Relaxed surfaces of CdZn2Se3 (Cc)

Miller indices refer to the conventional cell with roughly a = 7.1 Å, b = 12.3 Å, c = 7.1 Å, beta = 109.1°. A slab's termination, or an adsorbate's site, needn't be the most stable one. Unless it was free, the lattice is the bulk crystal's, which may come from another functional.

A (010) slab with O added as an adsorbate (Cd4OSe12Zn8), relaxed in r2SCAN+rVV10 with the first 16 atoms held:
25
Lattice="7.0596 0 0 -2.3209 6.6922 0 0 0 24.6863" pbc="T T F"
Se 5.907 0.713 5.786
Se 1.36 4.241 5.861
Cd -0.89 3.168 6.502
Zn 1.503 6.521 6.496
Zn 6.996 0.065 7.849
Se 2.247 0.949 7.901
Zn 2.318 3.433 7.931
Se 4.605 4.32 8.214
Se 5.92 0.981 9.89
Se 1.145 4.113 10.02
Cd 3.457 0.062 10.093
Zn 5.847 3.413 10.146
Zn 2.317 3.413 12.041
Cd 6.987 0.062 12.093
Se 4.674 4.113 12.167
Se 2.39 0.981 12.296
Se 1.183 4.305 14.041
Zn -1.092 3.415 14.139
Se 5.744 0.993 14.308
Zn 3.432 0.077 14.359
O 5.033 4.624 15.317
Zn -2.043 6.552 15.666
Cd 2.431 3.139 16.023
Se 2.36 0.603 16.459
Se 4.426 4.384 17.074

A (010) slab with O added as an adsorbate (Cd4OSe12Zn8), relaxed in r2SCAN+rVV10 with the first 16 atoms held:
25
Lattice="7.0596 0 0 -2.3209 6.6922 0 0 0 24.6863" pbc="T T F"
Se 5.907 0.713 5.786
Se 1.36 4.241 5.861
Cd -0.89 3.168 6.502
Zn 1.503 6.521 6.496
Zn 6.996 0.065 7.849
Se 2.247 0.949 7.901
Zn 2.318 3.433 7.931
Se 4.605 4.32 8.214
Se 5.92 0.981 9.89
Se 1.145 4.113 10.02
Cd 3.457 0.062 10.093
Zn 5.847 3.413 10.146
Zn 2.317 3.413 12.041
Cd 6.987 0.062 12.093
Se 4.674 4.113 12.167
Se 2.39 0.981 12.296
Se 1.08 4.307 13.934
Se 5.775 1.013 14.232
Zn 5.837 3.489 14.246
Zn 3.516 0.04 14.267
Cd 2.54 3.378 15.859
Zn -2.244 6.645 15.859
O 3.125 0.082 16.122
Se 4.903 4.314 16.322
Se 1.903 1.084 16.962

A (010) slab with O added as an adsorbate (Cd4OSe12Zn8), relaxed in r2SCAN+rVV10 with the first 16 atoms held:
25
Lattice="7.0596 0 0 -2.3209 6.6922 0 0 0 24.6863" pbc="T T F"
Se 5.907 0.713 5.786
Se 1.36 4.241 5.861
Cd -0.89 3.168 6.502
Zn 1.503 6.521 6.496
Zn 6.996 0.065 7.849
Se 2.247 0.949 7.901
Zn 2.318 3.433 7.931
Se 4.605 4.32 8.214
Se 5.92 0.981 9.89
Se 1.145 4.113 10.02
Cd 3.457 0.062 10.093
Zn 5.847 3.413 10.146
Zn 2.317 3.413 12.041
Cd 6.987 0.062 12.093
Se 4.674 4.113 12.167
Se 2.39 0.981 12.296
O 5.567 0.448 13.741
Se 1.285 4.443 13.978
Zn 3.696 0.156 14.193
Zn -1.04 3.827 14.224
Se 6.233 1.545 15.034
Cd 2.995 3.45 15.665
Zn 0.921 0.211 15.882
Se 5.176 4.654 16.344
Se 3.071 0.971 16.388

A (010) slab with O added as an adsorbate (Cd4OSe12Zn8), relaxed in r2SCAN+rVV10 with the first 16 atoms held:
25
Lattice="7.0596 0 0 -2.3209 6.6922 0 0 0 24.6863" pbc="T T F"
Se 5.907 0.713 5.786
Se 1.36 4.241 5.861
Cd -0.89 3.168 6.502
Zn 1.503 6.521 6.496
Zn 6.996 0.065 7.849
Se 2.247 0.949 7.901
Zn 2.318 3.433 7.931
Se 4.605 4.32 8.214
Se 5.92 0.981 9.89
Se 1.145 4.113 10.02
Cd 3.457 0.062 10.093
Zn 5.847 3.413 10.146
Zn 2.317 3.413 12.041
Cd 6.987 0.062 12.093
Se 4.674 4.113 12.167
Se 2.39 0.981 12.296
O 6.149 1.309 13.718
Se 1.017 4.085 13.979
Zn 5.831 3.188 14.116
Zn 0.835 6.466 14.316
Se 5.393 0.338 15.058
Cd 2.485 2.748 15.659
Zn 4.907 5.796 15.881
Se 4.871 3.506 16.319
Se 2.103 0.313 16.433

A (010) slab with O added as an adsorbate (Cd4OSe12Zn8), relaxed in r2SCAN+rVV10 with the first 16 atoms held:
25
Lattice="7.0596 0 0 -2.3209 6.6922 0 0 0 24.6863" pbc="T T F"
Se 5.907 0.713 5.786
Se 1.36 4.241 5.861
Cd -0.89 3.168 6.502
Zn 1.503 6.521 6.496
Zn 6.996 0.065 7.849
Se 2.247 0.949 7.901
Zn 2.318 3.433 7.931
Se 4.605 4.32 8.214
Se 5.92 0.981 9.89
Se 1.145 4.113 10.02
Cd 3.457 0.062 10.093
Zn 5.847 3.413 10.146
Zn 2.317 3.413 12.041
Cd 6.987 0.062 12.093
Se 4.674 4.113 12.167
Se 2.39 0.981 12.296
Se 1.146 4.363 13.997
Zn -1.153 3.407 14.102
Zn 3.488 0.154 14.357
Se 5.881 0.883 14.364
Zn -1.88 6.341 15.74
Cd 1.165 2.906 16.204
Se 5.025 4.028 16.282
Se 2.43 0.715 16.476
O -0.523 3.749 17.173

A (010) slab with S added as an adsorbate (Cd4SSe12Zn8), relaxed in r2SCAN+rVV10 with the first 16 atoms held:
25
Lattice="7.0596 0 0 -2.3209 6.6922 0 0 0 24.6863" pbc="T T F"
Se 5.907 0.713 5.786
Se 1.36 4.241 5.861
Cd -0.89 3.168 6.502
Zn 1.503 6.521 6.496
Zn 6.996 0.065 7.849
Se 2.247 0.949 7.901
Zn 2.318 3.433 7.931
Se 4.605 4.32 8.214
Se 5.92 0.981 9.89
Se 1.145 4.113 10.02
Cd 3.457 0.062 10.093
Zn 5.847 3.413 10.146
Zn 2.317 3.413 12.041
Cd 6.987 0.062 12.093
Se 4.674 4.113 12.167
Se 2.39 0.981 12.296
Se 1.149 4.252 14.047
Zn 5.888 3.339 14.115
Se 5.722 0.87 14.266
Zn 3.338 0.024 14.366
Cd 2.742 3.106 15.848
Zn 0.073 1.294 16.164
Se 5.05 4.235 16.236
Se 2.339 0.653 16.472
S -0.744 2.903 17.514

A (010) slab with S added as an adsorbate (Cd4SSe12Zn8), relaxed in r2SCAN+rVV10 with the first 16 atoms held:
25
Lattice="7.0596 0 0 -2.3209 6.6922 0 0 0 24.6863" pbc="T T F"
Se 5.907 0.713 5.786
Se 1.36 4.241 5.861
Cd -0.89 3.168 6.502
Zn 1.503 6.521 6.496
Zn 6.996 0.065 7.849
Se 2.247 0.949 7.901
Zn 2.318 3.433 7.931
Se 4.605 4.32 8.214
Se 5.92 0.981 9.89
Se 1.145 4.113 10.02
Cd 3.457 0.062 10.093
Zn 5.847 3.413 10.146
Zn 2.317 3.413 12.041
Cd 6.987 0.062 12.093
Se 4.674 4.113 12.167
Se 2.39 0.981 12.296
Se 1.106 4.294 13.99
Zn 3.499 0.058 14.249
Se 5.795 1.016 14.229
Zn 5.824 3.509 14.284
Cd 2.584 3.322 15.922
Zn 0.044 0.03 15.972
Se 4.922 4.391 16.36
Se 3.252 0.673 16.579
S 1.22 1.501 17.239

A (010) slab with S added as an adsorbate (Cd4SSe12Zn8), relaxed in r2SCAN+rVV10 with the first 16 atoms held:
25
Lattice="7.0596 0 0 -2.3209 6.6922 0 0 0 24.6863" pbc="T T F"
Se 5.907 0.713 5.786
Se 1.36 4.241 5.861
Cd -0.89 3.168 6.502
Zn 1.503 6.521 6.496
Zn 6.996 0.065 7.849
Se 2.247 0.949 7.901
Zn 2.318 3.433 7.931
Se 4.605 4.32 8.214
Se 5.92 0.981 9.89
Se 1.145 4.113 10.02
Cd 3.457 0.062 10.093
Zn 5.847 3.413 10.146
Zn 2.317 3.413 12.041
Cd 6.987 0.062 12.093
Se 4.674 4.113 12.167
Se 2.39 0.981 12.296
Se 1.135 4.354 13.998
Zn -1.142 3.391 14.111
Se 5.854 0.908 14.339
Zn 3.475 0.146 14.356
Zn -1.904 6.452 15.757
Cd 1.277 2.978 16.248
Se 4.765 4.126 16.155
Se 2.452 0.7 16.473
S -0.697 3.582 17.619
